Relaxed structures: NaRa2O6I

In NaRa2O6I, every I atom was replaced by Cl or Br. Each began in the structure of NaRa2O6I, and the atoms and the lattice relaxed within its symmetry.

NaRa2O6I (Fm-3m), relaxed in PBEsol (our DFT code):
{"group": "Fm-3m", "cell": {"a": 8.452}, "sites": [["I", "4b", 0, 0, 0.5], ["Na", "4a", 0, 0, 0], ["O", "24e", 0, 0, 0.2754], ["Ra", "8c", 0.25, 0.25, 0.25]]}

NaRa2O6I (Fm-3m), relaxed in r2SCAN+D3(BJ) (our DFT code):
{"group": "Fm-3m", "cell": {"a": 8.458}, "sites": [["I", "4b", 0, 0, 0.5], ["Na", "4a", 0, 0, 0], ["O", "24e", 0, 0, 0.2768], ["Ra", "8c", 0.25, 0.25, 0.25]]}

NaRa2O6I (Fm-3m), relaxed in TM (VASP):
{"group": "Fm-3m", "cell": {"a": 8.459}, "sites": [["I", "4b", 0, 0, 0.5], ["Na", "4a", 0, 0, 0], ["O", "24e", 0, 0, 0.2755], ["Ra", "8c", 0.25, 0.25, 0.25]]}

NaRa2O6I (Fm-3m), relaxed in HSE06 (our DFT code):
{"group": "Fm-3m", "cell": {"a": 8.492}, "sites": [["I", "4b", 0, 0, 0.5], ["Na", "4a", 0, 0, 0], ["O", "24e", 0, 0, 0.2789], ["Ra", "8c", 0.25, 0.25, 0.25]]}

NaRa2O6Cl (Fm-3m), relaxed in PBEsol (our DFT code):
{"group": "Fm-3m", "cell": {"a": 8.171}, "sites": [["Cl", "4b", 0, 0, 0.5], ["Na", "4a", 0, 0, 0], ["O", "24e", 0, 0, 0.2919], ["Ra", "8c", 0.25, 0.25, 0.25]]}

NaRa2O6Cl (Fm-3m), relaxed in r2SCAN+D3(BJ) (our DFT code):
{"group": "Fm-3m", "cell": {"a": 8.194}, "sites": [["Cl", "4b", 0, 0, 0.5], ["Na", "4a", 0, 0, 0], ["O", "24e", 0, 0, 0.2924], ["Ra", "8c", 0.25, 0.25, 0.25]]}

NaRa2O6Cl (Fm-3m), relaxed in TM (VASP):
{"group": "Fm-3m", "cell": {"a": 8.204}, "sites": [["Cl", "4b", 0, 0, 0.5], ["Na", "4a", 0, 0, 0], ["O", "24e", 0, 0, 0.2904], ["Ra", "8c", 0.25, 0.25, 0.25]]}

NaRa2O6Cl (Fm-3m), relaxed in HSE06 (our DFT code):
{"group": "Fm-3m", "cell": {"a": 8.209}, "sites": [["Cl", "4b", 0, 0, 0.5], ["Na", "4a", 0, 0, 0], ["O", "24e", 0, 0, 0.2955], ["Ra", "8c", 0.25, 0.25, 0.25]]}

NaRa2O6Br (Fm-3m), relaxed in PBEsol (our DFT code):
{"group": "Fm-3m", "cell": {"a": 8.307}, "sites": [["Br", "4b", 0, 0, 0.5], ["Na", "4a", 0, 0, 0], ["O", "24e", 0, 0, 0.2824], ["Ra", "8c", 0.25, 0.25, 0.25]]}

NaRa2O6Br (Fm-3m), relaxed in r2SCAN+D3(BJ) (our DFT code):
{"group": "Fm-3m", "cell": {"a": 8.322}, "sites": [["Br", "4b", 0, 0, 0.5], ["Na", "4a", 0, 0, 0], ["O", "24e", 0, 0, 0.2833], ["Ra", "8c", 0.25, 0.25, 0.25]]}

NaRa2O6Br (Fm-3m), relaxed in TM (VASP):
{"group": "Fm-3m", "cell": {"a": 8.331}, "sites": [["Br", "4b", 0, 0, 0.5], ["Na", "4a", 0, 0, 0], ["O", "24e", 0, 0, 0.2814], ["Ra", "8c", 0.25, 0.25, 0.25]]}

NaRa2O6Br (Fm-3m), held on the lattice of NaRa2O6I, relaxed in r2SCAN (our DFT code):
{"group": "Fm-3m", "cell": {"a": 8.496}, "sites": [["Br", "4b", 0, 0, 0.5], ["Na", "4a", 0, 0, 0], ["O", "24e", 0, 0, 0.2862], ["Ra", "8c", 0.25, 0.25, 0.25]]}

NaRa2O6Br (Fm-3m), held on the lattice of NaRa2O6I, relaxed in PBEsol (our DFT code):
{"group": "Fm-3m", "cell": {"a": 8.452}, "sites": [["Br", "4b", 0, 0, 0.5], ["Na", "4a", 0, 0, 0], ["O", "24e", 0, 0, 0.2848], ["Ra", "8c", 0.25, 0.25, 0.25]]}

NaRa2O6Br (Fm-3m), held on the lattice of NaRa2O6I, relaxed in r2SCAN+D3(BJ) (our DFT code):
{"group": "Fm-3m", "cell": {"a": 8.458}, "sites": [["Br", "4b", 0, 0, 0.5], ["Na", "4a", 0, 0, 0], ["O", "24e", 0, 0, 0.2856], ["Ra", "8c", 0.25, 0.25, 0.25]]}

NaRa2O6Br (Fm-3m), held on the lattice of NaRa2O6I, relaxed in TM (VASP):
{"group": "Fm-3m", "cell": {"a": 8.458}, "sites": [["Br", "4b", 0, 0, 0.5], ["Na", "4a", 0, 0, 0], ["O", "24e", 0, 0, 0.2834], ["Ra", "8c", 0.25, 0.25, 0.25]]}

NaRa2O6Br (Fm-3m), held on the lattice of NaRa2O6I, relaxed in HSE06 (our DFT code):
{"group": "Fm-3m", "cell": {"a": 8.493}, "sites": [["Br", "4b", 0, 0, 0.5], ["Na", "4a", 0, 0, 0], ["O", "24e", 0, 0, 0.2888], ["Ra", "8c", 0.25, 0.25, 0.25]]}
